Relaxed structures: amorphous Si62Al21Ba11Y6 oxide

A learned potential made each cell by melting and quenching, and DFT then relaxed it at 0 K.

A cell of the glass, with its volume free (Al8Ba4O65Si23Y2), relaxed in r2SCAN+rVV10:
102
Lattice="11.5416 0 0 0 11.5416 0 0 0 11.5416" pbc="T T T"
Al 7.407 6.71 0.085
Al 9.208 11.075 0.319
Al 4.769 1.756 0.418
O 3.691 7.017 0.445
Ba 1.265 5.814 0.703
O 6.218 7.922 0.665
O 8.892 6.24 0.774
O 6.109 5.519 0.886
Si 9.267 4.662 0.985
O 5.872 2.886 1.116
O 0.774 8.927 1.091
Si 5.074 6.858 1.186
O 10.805 4.446 1.295
O 4.82 0.379 1.475
O 2.808 10.462 1.662
O 9.072 10.246 1.846
Si 6.472 4.148 1.856
O 8.083 4.114 2.029
Si 1.488 9.786 2.274
Si 4.022 11.151 2.618
O 4.923 6.915 2.811
O 0.471 10.939 2.778
O 5.753 4.481 3.276
Si 9.117 9.693 3.343
O 4.821 9.95 3.281
O 1.899 8.794 3.473
O 10.13 8.366 3.556
O 3.325 0.575 3.696
Si 4.85 5.668 3.959
O 3.326 5.157 4.132
O 7.709 9.444 4.078
O 9.85 10.902 4.268
Si 11.439 11.262 4.257
Y 5.769 8.525 4.529
O 0.156 1.239 4.679
Si 10.5 7.658 4.979
Si 1.556 8.948 5.056
Al 3.784 1.165 5.225
O 10.207 6.084 5.174
O 5.456 6.485 5.185
O 11.364 3.718 5.324
O 0.722 10.32 5.299
O 0.551 7.721 5.353
O 5.429 1.7 5.458
Y 2.312 4.403 5.808
Ba 7.637 0.019 5.889
Si 11.203 2.166 5.912
O 2.922 8.949 5.899
O 2.742 2.319 6.008
O 9.624 8.528 6.036
Si 10.682 4.944 6.24
O 9.683 1.789 6.288
O 5.357 9.791 6.363
O 3.323 11.536 6.529
Si 5.724 2.63 6.775
O 4.999 4.059 6.788
Si 3.838 9.996 6.797
O 7.314 2.624 6.955
O 9.481 4.457 7.138
O 0.45 5.299 7.137
O 0.537 2.103 7.258
Al 2.148 1.283 7.437
O 7.591 7.474 7.408
Al 8.921 2.871 7.481
Si 9.007 8.229 7.484
O 2.869 5.388 7.678
O 5.223 1.703 8.04
Al 4.538 5.102 8.142
O 0.781 8.815 8.222
O 8.725 9.703 8.153
O 10.101 7.363 8.297
O 1.294 11.435 8.267
O 5.255 6.648 8.407
O 3.339 9.715 8.363
Al 1.42 5.302 8.629
Si 6.619 7.363 8.738
O 6.992 11.507 8.74
Si 1.759 10.005 8.752
O 2.678 2.03 8.932
O 9.41 2.332 9.084
Si 11.414 7.788 9.115
O 6.398 8.969 9.198
Si 6.064 1.212 9.316
Si 7.597 10.092 9.29
O 4.371 4.104 9.567
O 0.767 6.562 9.617
O 7.006 2.364 9.944
O 7.447 6.69 9.923
Si 3.105 3.205 9.963
O 1.698 4.14 9.954
Ba 0.21 1.697 10.107
O 1.665 9.936 10.405
O 5.123 0.726 10.511
Si 8.537 2.437 10.477
O 10.932 8.546 10.464
O 8.168 10.201 10.758
O 8.845 3.874 11.123
Ba 4.496 9.689 11.133
Si 0.271 9.635 11.254
O 10.956 10.969 11.423
O 8.993 1.233 11.457
O 3.271 2.568 11.453

A cell of the glass, with its volume free (Al8Ba4O65Si23Y2), relaxed in r2SCAN+rVV10:
102
Lattice="11.2473 0 0 0 11.2473 0 0 0 11.2473" pbc="T T T"
O 5.992 2.617 0.113
O 9.337 6.423 0.124
O 9.832 11.127 0.084
O 9.773 3.659 0.222
O 1.095 7.107 0.152
Si 7.218 1.564 0.395
O 1.044 10.017 0.481
O 7.339 8.335 0.641
O 5.2 5.328 0.696
O 10.043 8.65 0.653
O 6.57 0.165 0.777
Al 10.803 6.944 0.909
O 4.347 10.108 0.934
Si 10.754 10.154 0.974
Si 4.41 6.601 1.136
O 8.098 2.2 1.591
Si 8.976 3.626 1.631
Y 2.673 8.981 1.585
Si 5.487 10.79 1.845
O 7.9 4.772 1.93
O 2.97 6.403 1.997
O 5.107 7.655 2.102
Al 6.741 8.299 2.333
O 10.686 10.642 2.488
Ba 5.606 3.525 2.613
O 10.869 6.511 2.589
O 4.788 0.736 2.743
O 6.314 9.891 2.841
O 9.846 3.709 3.049
O 2.148 4.164 3.04
O 2.394 10.773 2.974
O 7.864 7.526 3.33
O 1.045 8.649 3.26
Si 2.765 5.619 3.4
Al 0.743 10.386 3.6
Si 3.52 0.421 3.759
Si 0.415 7.254 3.803
O 2.938 1.92 3.861
O 4.237 5.423 4.042
Y 8.6 5.819 3.97
Si 1.949 3.092 4.252
O 1.713 6.405 4.31
O 0.438 2.597 4.407
Si 10.15 3.064 4.528
O 6.679 4.867 4.648
O 9.06 1.877 4.7
O 10.636 7.371 5.023
O 0.552 11.059 5.135
O 3.859 11.023 5.156
Si 5.361 5.537 5.257
O 2.459 3.796 5.597
O 9.909 4.259 5.652
O 5.534 7.068 5.695
Si 8.984 1.244 6.214
O 9.01 10.856 6.296
Si 0.573 0.556 6.549
O 4.486 2.21 6.47
O 4.699 4.773 6.531
O 10.541 1.628 6.702
Si 3.625 3.574 6.698
Al 11.227 7.529 6.691
O 1.575 8.236 6.747
Al 3.747 0.325 6.816
O 2.014 1.128 6.968
O 7.708 1.866 6.958
O 8.689 6.099 7.004
Si 9.916 5.045 7.193
Si 5.689 7.585 7.231
O 0.015 5.919 7.34
O 6.874 8.714 7.275
Al 6.021 1.795 7.438
O 9.808 8.51 7.39
Si 9.774 10.129 7.532
O 5.365 0.213 7.603
O 4.192 7.991 7.734
O 0.079 10.649 7.662
Si 2.704 8.694 7.787
Al 8.119 7.552 7.884
O 3.051 10.255 7.886
O 2.878 3.612 8.107
O 6.41 6.572 8.284
O 9.724 4.146 8.541
O 5.732 2.854 8.845
O 9.035 10.662 8.89
O 2.101 8.317 9.285
O 10.516 1.627 9.563
Si 2.481 4.095 9.585
O 2.545 5.703 9.614
O 8.415 7.996 9.568
Ba 5.7 9.956 9.593
Ba 1.793 0.464 9.776
Al 10.566 3.364 9.887
Si 9.385 0.583 9.957
O 1.045 3.554 10.021
O 4.277 0.927 10.115
Si 4.844 2.398 10.133
Ba 7.154 4.997 10.124
O 7.984 1.368 10.237
Si 2.289 7.102 10.319
O 3.646 3.447 10.525
Si 8.669 7.898 11.133
O 3.669 7.502 11.16

A cell of the glass, with its volume free (Al7Ba4O63Si22Y3), relaxed in r2SCAN+rVV10:
99
Lattice="11.1061 0 0 0 11.1061 0 0 0 11.1061" pbc="T T T"
O 1.667 10.993 0.295
O 0.212 6.308 0.51
Si 2.806 9.826 0.524
O 6.348 6.854 0.597
O 9.61 3.436 0.693
Si 9.835 6.799 0.848
Y 6.239 10.637 0.941
Si 2.127 3.025 1.298
O 10.016 8.376 1.409
Si 6.454 3.328 1.538
O 6.006 1.746 1.584
O 0.695 2.519 1.796
O 2.449 4.548 1.771
O 3.207 2.011 1.863
O 5.07 4.181 1.885
O 8.098 10.054 1.93
Si 10.218 2.836 2.024
O 9.154 5.972 2.01
Si 5.632 7.17 2.016
O 4.125 6.564 2.079
O 5.407 8.768 2.085
O 2.981 9.396 2.091
O 9.511 1.375 2.312
Si 3.82 5.03 2.496
Si 9.174 9.111 2.62
Al 4.64 1.558 2.674
O 7.399 3.726 2.767
O 4.864 10.992 3.037
O 6.527 6.45 3.217
Si 4.203 9.504 3.207
O 10.204 3.672 3.396
Al 8.304 6.416 3.41
O 10.205 10.141 3.399
Si 9.496 0.491 3.658
O 8.818 8.042 3.762
O 5.146 2.472 4.057
O 3.837 4.905 4.109
O 8 0.371 4.334
Y 6.182 4.424 4.417
O 5.127 8.701 4.426
O 2.916 9.701 4.411
O 10.448 1.161 4.784
Si 10.07 4.4 4.806
O 8.778 5.415 4.777
Ba 0.625 7.973 4.835
O 0.342 5.13 5.241
Al 4.83 1.883 5.616
O 3.404 0.968 5.752
Si 3.069 10.512 5.776
Si 7.47 0.232 5.87
Si 5.577 8.938 5.933
O 9.684 3.314 6.02
Y 2.434 4.49 5.977
Si 9.981 1.725 6.229
O 6.958 9.804 6.158
O 6.2 1.113 6.301
O 4.575 3.394 6.47
O 1.599 10.469 6.463
O 6.937 4.382 6.575
O 4.31 9.783 6.641
O 2.694 6.469 6.711
O 5.827 7.521 6.701
O 8.733 0.8 6.758
O 10.487 7.84 7.037
O 0.14 1.534 7.2
Si 5.705 3.961 7.51
Si 0.946 0.227 7.696
O 2.226 3.761 7.882
Ba 9.139 5.577 7.873
O 1.767 8.428 8.091
O 5.078 5.311 8.153
Si 5.48 6.871 8.157
Si 2.685 7.099 8.182
Si 0.137 8.605 8.208
O 10.971 10.239 8.263
O 5.947 2.864 8.698
O 4.153 7.605 8.712
Ba 4.763 0.304 8.783
O 2.06 0.673 8.775
O 6.814 6.998 9.065
O 8.525 3.026 9.215
Al 1.549 4.297 9.331
O 10.933 4.338 9.374
O 1.991 6.136 9.389
O 10.907 8.107 9.698
Si 7.119 2.555 9.852
O 10.826 1.526 10.134
Al 10.019 3.078 10.145
O 6.98 0.982 10.227
Al 1.405 1.231 10.34
Al 1.141 7.298 10.557
Si 7.263 7.55 10.555
O 7.182 9.145 10.56
O 2.05 2.97 10.712
O 8.766 6.901 10.687
Ba 9.586 10.45 10.653
O 2.319 8.462 10.924
O 6.809 3.583 11.089
O 4.229 10.429 11.065

A cell of the glass, with its volume free (Al8Ba4O65Si23Y2), relaxed in r2SCAN+rVV10:
102
Lattice="11.6757 0 0 0 11.6757 0 0 0 11.6757" pbc="T T T"
O 3.087 10.796 0.027
O 5.21 8.992 0.176
O 5.527 3.359 0.309
O 7.469 10.517 0.277
O 9.632 0.426 0.415
Si 1.808 6.151 0.459
O 10.733 4.644 0.794
O 0.554 7.227 0.794
O 7.471 8.012 1.028
O 10.795 9.322 1.186
Al 9.287 3.787 1.259
O 1.062 11.161 1.459
Si 2.663 11.227 1.492
O 2.1 5.357 1.803
Si 9.644 0.795 2.019
Y 4.887 2.632 2.133
O 3.107 0.95 2.168
O 9.802 2.352 2.178
Si 11.564 10.334 2.193
O 8.216 0.198 2.522
O 8.577 4.813 2.491
Si 7.041 8.018 2.611
O 3.281 10.061 2.602
O 10.639 11.468 2.828
O 5.595 0.442 2.851
O 6.996 2.494 2.904
O 5.773 6.996 2.878
O 6.367 9.464 2.996
Ba 10.472 6.48 3.06
Si 7.074 0.947 3.324
Al 2.524 4.788 3.331
O 0.663 9.443 3.317
Al 5.03 10.47 3.264
O 3.207 3.175 3.38
Al 7.506 4.055 3.586
O 8.288 7.833 3.584
O 5.817 4.547 3.682
Al 2.503 1.549 3.831
Si 2.146 9.758 3.936
Si 5.229 6.017 4.042
O 0.901 2.041 4.164
O 1.008 4.779 4.245
O 3.622 5.879 4.188
O 2.233 11.322 4.472
O 7.416 0.777 4.888
O 2.58 8.663 4.945
Si 0.645 3.376 4.994
O 4.897 10.613 4.98
O 8.186 3.819 5.145
O 10.795 3.315 5.433
O 5.821 6.599 5.48
O 3.403 1.534 5.56
Ba 7.296 9.339 5.608
O 10.971 6.531 5.747
Al 3.553 11.385 5.71
Si 9.371 3.47 6.147
Ba 1.872 6.63 6.209
O 8.328 6.607 6.208
O 1.693 3.466 6.297
Si 7.627 1.137 6.452
Si 6.815 6.28 6.737
O 9.007 1.986 6.786
Si 2.937 2.551 6.829
Si 9.823 6.232 6.802
O 6.393 1.958 7.119
O 9.624 4.647 7.239
O 7.572 11.408 7.224
O 3.168 10.868 7.269
O 4.124 3.437 7.421
O 6.548 4.9 7.446
O 6.616 7.54 7.791
Al 5.804 3.434 7.92
O 2.305 1.568 7.976
O 10.082 7.124 8.153
Si 3.017 0.182 8.521
Y 6.502 0.567 9.029
O 4.411 0.417 9.246
Ba 11.039 0.978 9.336
Si 6.797 7.37 9.428
O 6.423 2.884 9.514
O 1.842 11.231 9.491
Si 9.741 6.684 9.692
O 8.568 0.055 9.776
O 8.127 6.484 9.762
O 3.281 8.954 9.824
O 10.505 5.321 9.967
O 5.412 6.858 10.025
O 7.145 8.835 10.073
O 11.479 2.92 10.512
Si 2.293 10.002 10.483
O 10.305 7.873 10.684
Al 4.258 7.887 10.859
O 0.849 9.36 10.892
Si 11.415 4.425 11.001
O 1.214 5.161 10.995
Si 6.804 2.909 11.129
Si 8.22 0.114 11.333
O 6.988 1.238 11.373
O 8.214 3.511 11.573
O 3.067 6.978 11.672
Si 11.469 8.408 11.666
Si 6.795 9.082 11.669

A cell of the glass, with its volume free (Al8Ba4O65Si23Y2), relaxed in r2SCAN+rVV10:
102
Lattice="11.2681 0 0 0 11.2681 0 0 0 11.2681" pbc="T T T"
O 10.868 2.987 0.317
O 1.349 5.196 0.486
O 8.436 7.483 0.536
O 10.73 0.392 0.733
O 10.949 7.748 0.678
O 9.641 5.252 0.83
Si 4.716 5.459 0.774
O 2.36 8.283 0.775
Si 6.849 7.704 0.879
O 8.583 1.85 1.035
O 6.032 6.333 1.005
Ba 8.625 10.192 1.141
O 4.258 0.9 1.218
Al 2.524 1.31 1.226
Si 10.245 1.828 1.268
O 5.068 3.96 1.294
Si 9.733 6.811 1.27
Al 2.093 4.604 1.915
O 3.489 5.884 1.877
O 2.078 2.819 2.058
Al 3.093 7.628 2.21
O 1.926 0.121 2.419
O 7.017 8.251 2.434
O 6.176 10.657 2.369
Si 5.175 0.67 2.516
O 4.416 8.627 2.711
O 6.025 1.997 2.834
O 10.663 2.089 2.803
Si 5.617 3.577 2.787
O 9.812 6.869 2.85
Si 5.878 9.18 3.102
O 6.872 4.422 3.296
O 1.082 4.669 3.359
O 1.896 7.615 3.489
Al 0.884 2.867 3.62
O 9.415 10.607 3.67
Si 2.636 0.136 3.833
O 4.247 0.202 3.764
O 4.307 3.816 3.759
Y 11.132 6.198 4.329
O 2.21 1.57 4.568
Si 1.65 8.624 4.714
O 0.023 8.712 4.708
O 6.245 9.308 4.653
O 2.261 10.117 4.767
Y 9.675 1.465 4.857
Si 10.039 9.821 4.926
Al 7.245 4.561 4.984
O 11.223 2.858 5.131
O 3.57 5.948 5.197
Si 4.232 4.457 5.267
O 7.995 3 5.548
O 8.424 5.761 5.462
O 9.039 8.844 5.737
O 5.718 4.568 5.85
O 10.619 11.009 5.865
Si 2.81 1.928 6.132
O 3.127 3.534 6.072
O 2.037 7.828 6.099
O 4.519 8.255 6.199
Si 5.88 9.101 6.212
O 4.206 1.151 6.358
O 10.862 5.685 6.403
Si 3.492 7.039 6.411
Si 9.309 5.762 6.829
O 5.829 10.567 6.884
O 6.956 8.315 7.113
O 1.768 1.408 7.18
Si 8.179 2.933 7.177
O 9.15 1.623 7.343
Si 8.548 8.575 7.269
Si 4.595 0.109 7.557
O 8.914 4.341 7.608
Ba 1.094 10.129 7.646
Ba 0.278 3.269 7.749
O 9.105 7.108 7.747
O 3.681 6.316 7.805
O 6.863 2.708 8.02
O 3.525 10.357 8.144
O 9.003 9.841 8.171
Al 9.316 0.274 8.569
O 5.134 0.949 8.864
O 4.591 3.571 8.902
Al 3.737 5.06 9.015
O 10.951 0.501 9.129
Si 5.689 2.463 9.11
O 2.035 4.666 9.18
O 10.871 4.986 9.821
O 1.231 7.113 9.936
O 8.328 0.746 9.953
O 8.746 3.463 10.25
Si 1.136 5.505 10.199
O 0.816 9.645 10.431
Al 0.513 0.117 10.612
O 6.406 2.402 10.596
O 4.167 5.677 10.585
Ba 4.129 10.124 10.662
Si 7.987 2.099 10.757
O 2.028 0.868 10.919
Si 10.004 4.213 10.945
Si 1.016 8.21 11.133
O 6.281 8.864 11.241

A cell of the glass, with its volume free (Al8Ba4O65Si23Y2), relaxed in r2SCAN+rVV10:
102
Lattice="11.4105 0 0 0 11.4105 0 0 0 11.4105" pbc="T T T"
Si 0.307 8.708 0.061
Si 10.222 2.286 0.215
Si 3.134 4.603 0.206
O 10.221 8.073 0.326
O 7.81 8.669 0.303
Al 6.412 0.919 0.425
O 0.006 10.233 0.546
O 5.002 11.25 0.544
O 0.301 1.731 0.748
O 2.34 0.113 0.821
Y 5.642 8.935 0.895
Si 5.79 3.429 1.025
O 2.186 5.6 1.046
Y 9.225 10.235 1.001
O 1.404 8.095 1.067
O 4.314 4.094 1.231
O 4.081 7.476 1.253
O 9.268 2.812 1.372
O 7.72 0.402 1.497
Al 0.679 0.102 1.604
O 6.857 4.466 1.561
Al 8.303 5.469 1.628
Si 2.554 7.109 1.593
O 5.832 2.109 2.033
O 7.451 6.836 2.346
O 10.283 0.324 2.431
Al 8.902 1.42 2.409
O 9.644 5.367 2.727
O 8.834 9.183 2.921
O 6.149 8.807 3.106
O 1.225 10.67 3.093
O 2.583 7.011 3.211
Si 7.621 8.175 3.234
Ba 5.093 6.036 3.252
Si 6.392 1.878 3.559
O 7.976 1.989 3.764
O 5.913 0.377 3.862
Si 10.603 5.561 3.971
O 0.256 4.36 4.137
O 11.3 7.039 4.079
O 3.75 10.271 4.211
O 5.639 3.051 4.433
Si 2.125 10.36 4.367
Al 1.547 7.288 4.548
O 7.369 4.946 4.63
O 8.002 7.588 4.778
Ba 10.374 9.732 4.787
Si 4.956 11.08 4.918
O 1.594 8.975 5.043
O 1.805 0.194 5.401
O 2.383 2.824 5.417
Al 1.336 4.185 5.443
O 9.729 5.571 5.43
Si 8.225 6.11 5.397
Si 6.375 3.983 5.546
O 2.086 5.914 5.625
O 4.3 0.909 5.775
O 5.896 10.249 5.935
Si 2.741 1.38 5.997
O 5.312 5.219 5.975
O 5.622 7.768 6.741
O 6.966 3.279 6.822
O 7.627 6.106 6.943
O 0.592 4.589 7.049
Si 5.988 6.232 7.086
Si 1.553 5.913 7.236
Si 6.099 9.262 7.189
O 0.986 7.361 7.495
O 2.674 1.397 7.606
O 10.377 9.171 7.607
O 7.675 9.297 7.59
Ba 9.451 3.842 8.069
O 2.785 5.39 8.154
O 1.673 10.356 8.192
Al 0.652 8.906 8.28
O 5.065 9.806 8.34
Ba 5.669 1.657 8.42
O 8.541 1.489 8.463
O 5.418 5.775 8.505
Si 9.03 9.122 8.513
Si 2.087 0.391 8.759
O 3.553 7.674 8.924
Si 3.915 6.102 9.064
O 8.921 7.769 9.411
O 0.906 1.202 9.457
Si 4.504 8.827 9.564
O 9.125 10.374 9.553
Si 8.556 0.499 9.697
O 3.404 0.478 9.798
O 0.646 8.521 9.95
O 7.045 0.303 10.27
O 5.747 8.168 10.27
O 10.798 3.267 10.461
O 3.932 5.473 10.518
Al 1.011 2.442 10.639
O 3.617 9.568 10.733
O 9.514 0.969 10.947
O 2.387 3.394 10.914
Si 8.8 7.555 11.041
O 6.021 2.572 11.085
Si 3.514 11.133 11.263
O 8.609 6.007 11.39
